Relaxed point defects in Ba7Sr5Mo4N16 (P21)

Each is one defect in a periodic cell, named by the atoms that it adds and removes. Nearby atoms may have rearranged, and its site needn't be the most stable one. Unless it was free, the lattice is the bulk crystal's, which may come from another functional.

Rh in place of one Mo atom (Ba14Mo7N32RhSr10, charge -3), loosely relaxed in r2SCAN:
64
Lattice="10.0159 0 0.0034 0 10.6126 0 -0.0253 0 12.0148" pbc="T T T"
N 1.721 1.217 0.12
N 6.792 9.87 0.149
N 9.295 2.991 0.333
N 4.337 8.103 0.391
Sr 7.127 1.561 1.21
Sr 2.201 9.512 1.218
Mo 0.412 1.866 1.306
Mo 5.504 9.215 1.347
Ba 5.634 5.813 1.362
Ba 0.52 5.348 1.455
Sr 8.772 8.612 1.662
Ba 3.72 2.624 1.791
N 4.532 0.012 2.063
N 9.392 0.508 2.052
N 1.193 2.865 2.648
N 6.339 8.208 2.662
N 1.103 8.351 3.025
N 6.239 2.74 3.288
N 4.356 5.133 3.643
N 9.63 5.574 3.991
Ba 8.734 3.161 4.263
Rh 0.076 7.361 4.26
Ba 0.465 0.028 4.531
Mo 5.396 3.851 4.527
Ba 3.351 7.633 4.487
Ba 5.528 0.335 4.565
Sr 7.152 6.938 4.742
Sr 2.076 4.324 4.809
N 4.287 2.752 5.544
N 9.233 8.358 5.613
N 6.68 4.576 5.655
N 3.217 9.894 6.23
N 8.222 1.208 6.305
N 0.706 2.853 6.368
N 2.222 6.156 6.505
N 5.725 8.186 6.474
Sr 2.811 1.606 7.243
Ba 9.837 5.396 7.3
Sr 7.855 9.511 7.264
Mo 9.564 1.87 7.437
Ba 4.522 5.767 7.435
Mo 4.543 9.283 7.416
Ba 6.269 2.644 7.719
Ba 1.271 8.429 7.679
N 5.52 0.076 8.149
N 0.54 0.516 8.225
N 8.816 2.967 8.747
N 3.771 8.358 8.824
N 3.629 2.878 9.336
N 8.765 8.193 9.33
N 5.459 5.306 10.004
N 0.483 5.728 10.006
Ba 6.239 7.921 10.227
Sr 1.227 3.255 10.342
Ba 9.442 0.006 10.595
Ba 4.316 0.438 10.577
Mo 4.453 3.898 10.665
Sr 7.821 4.255 10.723
Sr 2.812 6.86 10.723
Mo 9.537 7.162 10.678
N 5.634 2.789 11.592
N 0.699 8.276 11.603
N 3.137 4.54 11.822
N 8.217 6.556 11.867

Rh in place of one Mo atom (Ba14Mo7N32RhSr10, charge -1), loosely relaxed in r2SCAN:
64
Lattice="10.0159 0 0.0034 0 10.6126 0 -0.0253 0 12.0148" pbc="T T T"
N 1.76 1.304 0.137
N 6.72 9.926 0.14
N 9.321 3.023 0.329
N 4.259 8.16 0.372
Sr 7.182 1.6 1.197
Sr 2.098 9.554 1.215
Mo 0.455 1.95 1.314
Ba 5.6 5.856 1.319
Mo 5.434 9.262 1.334
Ba 0.739 5.476 1.371
Sr 8.691 8.63 1.619
Ba 3.794 2.642 1.752
N 9.469 0.55 2.034
N 4.459 0.023 2.107
N 1.229 3.029 2.635
N 6.271 8.226 2.629
N 0.994 8.153 2.896
N 6.406 2.754 3.329
N 4.506 5.121 3.73
Ba 3.376 7.651 4.223
Ba 8.884 3.199 4.352
Rh 0.14 7.319 4.416
Ba 0.431 10.496 4.537
Ba 5.585 0.336 4.565
Mo 5.576 3.843 4.578
Sr 7.044 7.004 4.732
Sr 2.327 3.903 4.774
N 1.017 5.9 5.251
N 9.011 8.403 5.519
N 4.463 2.733 5.602
N 6.875 4.595 5.695
N 3.074 9.802 6.128
N 1.999 6.064 6.178
N 8.24 1.201 6.288
N 0.744 2.808 6.423
N 5.573 8.124 6.389
Sr 2.849 1.505 7.287
Mo 4.382 9.195 7.326
Sr 7.708 9.501 7.251
Mo 9.582 1.809 7.449
Ba 9.52 5.271 7.445
Ba 4.389 5.726 7.384
Ba 1.078 8.427 7.609
Ba 6.264 2.59 7.775
N 5.318 0.015 8.088
N 0.547 0.445 8.228
N 3.609 8.158 8.657
N 8.824 2.904 8.769
N 3.609 2.91 9.33
N 8.665 8.18 9.287
N 5.486 5.295 9.866
N 0.417 5.751 10.001
Ba 6.146 7.94 10.195
Sr 1.22 3.274 10.341
Ba 9.4 0.05 10.593
Ba 4.283 0.498 10.599
Mo 4.455 3.951 10.621
Sr 7.821 4.266 10.749
Sr 2.732 6.934 10.705
Mo 9.457 7.197 10.66
N 0.612 8.339 11.545
N 5.626 2.849 11.579
N 3.164 4.638 11.799
N 8.16 6.598 11.875

Rh in place of one Mo atom (Ba14Mo7N32RhSr10, charge +1), loosely relaxed in r2SCAN:
64
Lattice="10.0159 0 0.0034 0 10.6126 0 -0.0253 0 12.0148" pbc="T T T"
N 1.776 1.241 0.192
N 6.515 10.027 0.244
N 9.347 2.967 0.382
N 4.146 8.136 0.476
Sr 7.209 1.655 1.213
Ba 0.626 5.344 1.311
Sr 2.011 9.552 1.274
Mo 0.488 1.897 1.372
Ba 5.561 5.818 1.352
Sr 8.459 8.766 1.391
Mo 5.283 9.263 1.44
Ba 3.806 2.559 1.775
N 9.552 0.468 2.131
N 4.21 10.472 2.364
N 6.234 8.214 2.642
N 1.255 3.016 2.664
N 9.568 7.361 3.12
N 0.754 7.812 3.21
N 6.368 2.783 3.332
N 4.565 5.23 3.828
Ba 3.749 7.842 4.231
Ba 8.887 3.03 4.354
Ba 5.597 0.427 4.639
Mo 5.618 3.907 4.61
Sr 7.336 6.985 4.655
Ba 0.469 10.35 4.69
Sr 2.331 4.034 4.799
Rh 0.726 6.966 4.947
N 4.477 2.838 5.649
N 6.99 4.598 5.688
N 9.409 8.082 5.81
N 1.855 6.198 6.134
N 3.181 9.809 6.203
N 8.377 1.078 6.266
N 5.68 8.123 6.296
N 0.768 2.864 6.451
Sr 2.908 1.538 7.282
Mo 4.516 9.169 7.337
Sr 7.813 9.392 7.261
Ba 4.501 5.717 7.386
Mo 9.657 1.79 7.462
Ba 9.473 5.269 7.523
Ba 6.315 2.542 7.805
Ba 1.227 8.47 7.887
N 5.481 10.564 8.111
N 0.679 0.489 8.27
N 3.77 8.094 8.662
N 8.846 2.825 8.788
N 3.658 2.873 9.34
N 8.685 8.229 9.369
N 5.505 5.274 9.858
N 0.389 5.717 10.056
Sr 1.273 3.234 10.347
Ba 6.139 7.932 10.271
Ba 9.442 0.111 10.566
Ba 4.326 0.478 10.587
Mo 4.482 3.928 10.631
Mo 9.443 7.184 10.708
Sr 7.835 4.236 10.76
Sr 2.753 6.882 10.756
N 5.657 2.849 11.604
N 0.591 8.297 11.651
N 3.168 4.594 11.798
N 8.1 6.593 11.858

Rh in place of one Mo atom (Ba14Mo7N32RhSr10, charge +3), loosely relaxed in r2SCAN:
64
Lattice="10.0159 0 0.0034 0 10.6126 0 -0.0253 0 12.0148" pbc="T T T"
N 1.8 1.22 0.205
N 6.652 9.936 0.257
N 9.33 2.845 0.381
N 4.235 8.109 0.473
Ba 0.738 5.133 1.056
Sr 2.113 9.54 1.188
Sr 7.188 1.599 1.253
Mo 0.489 1.81 1.388
Ba 5.584 5.761 1.369
Mo 5.392 9.214 1.439
Sr 8.557 8.633 1.487
Ba 3.804 2.529 1.784
N 9.605 0.352 2.148
N 4.337 10.47 2.32
N 1.231 2.91 2.721
N 6.309 8.157 2.679
N 0.134 6.999 2.962
N 0.952 7.975 3.118
N 6.326 2.851 3.342
N 4.533 5.312 3.898
Ba 3.763 7.904 4.192
Ba 8.812 3.124 4.359
Ba 5.598 0.466 4.649
Mo 5.555 3.938 4.637
Ba 0.625 0.08 4.675
Sr 2.28 4.08 4.765
Sr 7.118 6.952 4.759
Rh 0.464 7.257 4.879
N 4.398 2.866 5.636
N 6.92 4.608 5.745
N 9.27 8.151 5.825
N 1.583 6.33 5.878
N 3.124 9.818 6.185
N 8.4 1.1 6.265
N 5.633 8.135 6.336
N 0.761 2.922 6.451
Sr 2.915 1.573 7.306
Mo 4.447 9.182 7.34
Ba 4.462 5.71 7.446
Sr 7.708 9.507 7.357
Mo 9.648 1.846 7.477
Ba 9.405 5.297 7.594
Ba 6.285 2.578 7.816
Ba 1.175 8.617 7.95
N 5.415 10.584 8.092
N 0.683 0.593 8.348
N 3.693 8.099 8.652
N 8.809 2.894 8.759
N 3.675 2.856 9.346
N 8.69 8.149 9.317
N 5.498 5.252 9.86
N 0.399 5.664 10.082
Sr 1.279 3.111 10.28
Ba 6.149 7.888 10.278
Ba 9.374 0.08 10.65
Ba 4.37 0.463 10.606
Mo 4.486 3.899 10.644
Mo 9.454 7.153 10.699
Sr 7.826 4.197 10.795
Sr 2.783 6.866 10.756
N 5.657 2.813 11.614
N 0.602 8.283 11.621
N 3.172 4.559 11.812
N 8.126 6.575 11.867

Rh in place of one Mo atom (Ba14Mo7N32RhSr10, charge -2, atomic moments summing to 0.3 μB), loosely relaxed in r2SCAN:
64
Lattice="10.0159 0 0.0034 0 10.6126 0 -0.0253 0 12.0148" pbc="T T T"
N 1.772 1.305 0.134
N 6.733 9.932 0.139
N 9.322 2.989 0.294
N 4.269 8.172 0.361
Sr 7.183 1.601 1.206
Sr 2.098 9.556 1.207
Mo 0.456 1.946 1.303
Mo 5.43 9.28 1.329
Ba 5.671 5.863 1.361
Ba 0.57 5.524 1.464
Sr 8.676 8.606 1.627
Ba 3.78 2.681 1.742
N 9.473 0.545 2.031
N 4.446 0.051 2.072
N 1.208 3.037 2.628
N 6.25 8.282 2.661
N 1.016 8.162 2.889
N 6.357 2.676 3.368
N 4.49 5.088 3.724
Ba 3.389 7.637 4.233
Ba 8.846 3.188 4.311
Ba 5.543 0.308 4.546
Rh 0.198 7.367 4.456
Ba 0.439 10.494 4.541
Mo 5.552 3.812 4.591
Sr 7.081 6.966 4.708
Sr 2.304 3.917 4.77
N 1.066 5.951 5.294
N 9 8.43 5.512
N 4.422 2.725 5.619
N 6.838 4.56 5.725
N 3.089 9.803 6.133
N 2.053 6.067 6.223
N 8.235 1.195 6.311
N 0.732 2.815 6.411
N 5.572 8.108 6.391
Sr 7.698 9.499 7.238
Sr 2.843 1.501 7.293
Mo 4.387 9.184 7.337
Ba 9.531 5.261 7.432
Ba 4.42 5.719 7.385
Mo 9.583 1.811 7.452
Ba 1.084 8.422 7.58
Ba 6.268 2.575 7.776
N 5.328 0 8.099
N 0.562 0.456 8.232
N 3.611 8.157 8.672
N 8.826 2.909 8.768
N 3.625 2.891 9.322
N 8.678 8.213 9.257
N 5.51 5.283 9.853
N 0.41 5.757 9.971
Ba 6.155 7.937 10.194
Sr 1.24 3.291 10.354
Ba 9.399 0.064 10.594
Ba 4.287 0.491 10.604
Mo 4.476 3.938 10.609
Mo 9.461 7.215 10.623
Sr 7.831 4.272 10.743
Sr 2.731 6.916 10.735
N 0.608 8.346 11.538
N 5.64 2.838 11.579
N 3.178 4.615 11.765
N 8.134 6.633 11.797

Rh in place of one Mo atom (Ba14Mo7N32RhSr10, atomic moments summing to 0.8 μB), loosely relaxed in r2SCAN:
64
Lattice="10.0159 0 0.0034 0 10.6126 0 -0.0253 0 12.0148" pbc="T T T"
N 1.75 1.29 0.133
N 6.708 9.927 0.161
N 9.322 3.017 0.332
N 4.251 8.153 0.38
Sr 7.18 1.606 1.192
Sr 2.107 9.567 1.186
Mo 0.454 1.939 1.314
Ba 0.744 5.418 1.311
Ba 5.593 5.841 1.308
Mo 5.418 9.255 1.347
Sr 8.657 8.642 1.583
Ba 3.793 2.622 1.747
N 9.474 0.54 2.059
N 4.421 10.609 2.132
N 1.231 3.017 2.635
N 6.269 8.218 2.633
N 0.995 8.126 2.908
N 6.382 2.769 3.318
N 4.537 5.177 3.767
Ba 3.411 7.686 4.208
Ba 8.863 3.19 4.332
Rh 0.135 7.381 4.397
Ba 0.434 10.551 4.55
Ba 5.57 0.358 4.569
Mo 5.575 3.855 4.584
Sr 6.966 6.973 4.729
Sr 2.327 3.928 4.762
N 1.043 5.953 5.234
N 4.452 2.757 5.605
N 9.002 8.293 5.556
N 6.892 4.584 5.695
N 3.069 9.81 6.121
N 1.994 6.116 6.164
N 8.261 1.174 6.259
N 0.739 2.822 6.4
N 5.572 8.127 6.386
Sr 2.85 1.522 7.282
Mo 4.377 9.201 7.319
Sr 7.686 9.509 7.277
Mo 9.582 1.818 7.432
Ba 9.496 5.293 7.427
Ba 4.388 5.728 7.393
Ba 1.092 8.461 7.651
Ba 6.263 2.584 7.772
N 5.33 0.009 8.074
N 0.555 0.469 8.224
N 8.816 2.913 8.743
N 3.602 8.174 8.656
N 3.611 2.914 9.32
N 8.668 8.196 9.292
N 5.462 5.304 9.877
N 0.405 5.747 10.001
Ba 6.139 7.939 10.208
Sr 1.216 3.261 10.318
Ba 9.398 0.059 10.587
Ba 4.291 0.498 10.587
Mo 4.442 3.948 10.625
Sr 7.812 4.261 10.743
Sr 2.735 6.927 10.706
Mo 9.448 7.196 10.66
N 5.618 2.847 11.577
N 0.6 8.328 11.566
N 3.141 4.625 11.802
N 8.145 6.598 11.865

Rh in place of one Mo atom (Ba14Mo7N32RhSr10, charge +2, atomic moments summing to 0.7 μB), loosely relaxed in r2SCAN:
64
Lattice="10.0159 0 0.0034 0 10.6126 0 -0.0253 0 12.0148" pbc="T T T"
N 1.781 1.215 0.208
N 6.667 9.929 0.251
N 9.325 2.872 0.364
N 4.248 8.106 0.477
Ba 0.729 5.171 1.078
Sr 2.116 9.541 1.214
Sr 7.188 1.597 1.252
Mo 0.471 1.836 1.387
Ba 5.596 5.767 1.371
Mo 5.411 9.213 1.438
Sr 8.601 8.624 1.534
Ba 3.791 2.546 1.781
N 9.536 0.425 2.161
N 4.363 10.49 2.298
N 1.224 2.958 2.693
N 6.316 8.161 2.689
N 0.14 6.99 2.967
N 0.924 8.046 3.089
N 6.322 2.844 3.339
N 4.51 5.285 3.87
Ba 3.737 7.876 4.207
Ba 8.823 3.106 4.352
Ba 5.592 0.458 4.649
Mo 5.548 3.934 4.629
Ba 0.544 10.56 4.698
Sr 2.26 4.086 4.776
Sr 7.189 6.967 4.769
Rh 0.514 7.188 4.878
N 4.397 2.86 5.638
N 6.909 4.612 5.733
N 9.304 8.17 5.829
N 1.623 6.302 5.962
N 3.148 9.824 6.194
N 8.355 1.127 6.268
N 5.643 8.128 6.339
N 0.746 2.911 6.454
Sr 2.888 1.561 7.294
Mo 4.469 9.183 7.349
Sr 7.751 9.482 7.332
Ba 4.443 5.721 7.422
Mo 9.625 1.844 7.473
Ba 9.418 5.309 7.567
Ba 6.277 2.575 7.809
Ba 1.184 8.566 7.929
N 5.441 10.575 8.114
N 0.645 0.558 8.312
N 3.714 8.102 8.664
N 8.802 2.89 8.77
N 3.658 2.843 9.347
N 8.693 8.171 9.34
N 5.492 5.247 9.845
N 0.415 5.688 10.064
Sr 1.265 3.136 10.295
Ba 6.161 7.892 10.278
Ba 9.38 0.075 10.639
Ba 4.362 0.46 10.61
Mo 4.481 3.897 10.634
Mo 9.463 7.163 10.704
Sr 7.821 4.204 10.785
Sr 2.788 6.874 10.759
N 5.652 2.813 11.606
N 0.613 8.292 11.627
N 3.175 4.565 11.802
N 8.134 6.571 11.866

Rh in place of one Mo atom (Ba14Mo7N32RhSr10, charge -4, atomic moments summing to 0.6 μB), loosely relaxed in r2SCAN:
64
Lattice="10.0159 0 0.0034 0 10.6126 0 -0.0253 0 12.0148" pbc="T T T"
N 1.707 1.216 0.131
N 6.865 9.851 0.101
N 9.276 2.975 0.31
N 4.374 8.116 0.348
Sr 7.107 1.553 1.209
Sr 2.251 9.526 1.224
Mo 0.392 1.876 1.315
Mo 5.563 9.217 1.295
Ba 5.629 5.828 1.364
Ba 0.477 5.369 1.485
Sr 8.816 8.633 1.677
Ba 3.695 2.632 1.794
N 4.628 0.052 1.958
N 9.354 0.549 2.086
N 1.164 2.931 2.616
N 6.36 8.223 2.651
N 1.145 8.351 3.014
N 6.215 2.726 3.297
N 4.348 5.132 3.639
N 9.594 5.527 4.004
Ba 8.733 3.092 4.263
Rh 0.089 7.329 4.25
Ba 5.433 0.321 4.512
Mo 5.386 3.851 4.53
Ba 3.336 7.635 4.476
Ba 0.499 10.546 4.554
Sr 7.183 6.939 4.732
Sr 2.051 4.334 4.8
N 4.27 2.766 5.554
N 9.231 8.378 5.6
N 6.667 4.576 5.663
N 3.204 9.893 6.253
N 8.193 1.249 6.354
N 0.694 2.872 6.384
N 2.208 6.153 6.51
N 5.718 8.195 6.464
Sr 2.797 1.609 7.246
Sr 7.858 9.521 7.236
Ba 9.814 5.395 7.283
Ba 4.513 5.774 7.417
Mo 4.537 9.283 7.422
Mo 9.557 1.885 7.457
Ba 6.263 2.647 7.721
Ba 1.26 8.42 7.664
N 5.497 0.083 8.165
N 0.535 0.521 8.233
N 8.815 2.982 8.773
N 3.767 8.344 8.823
N 3.61 2.871 9.343
N 8.769 8.201 9.321
N 5.449 5.299 9.985
N 0.488 5.745 9.997
Ba 6.246 7.912 10.191
Sr 1.212 3.268 10.357
Ba 9.441 0.01 10.605
Ba 4.303 0.44 10.585
Mo 4.441 3.898 10.662
Sr 7.806 4.253 10.727
Sr 2.805 6.872 10.734
Mo 9.533 7.169 10.675
N 5.623 2.795 11.591
N 0.686 8.281 11.613
N 3.13 4.549 11.815
N 8.206 6.548 11.851
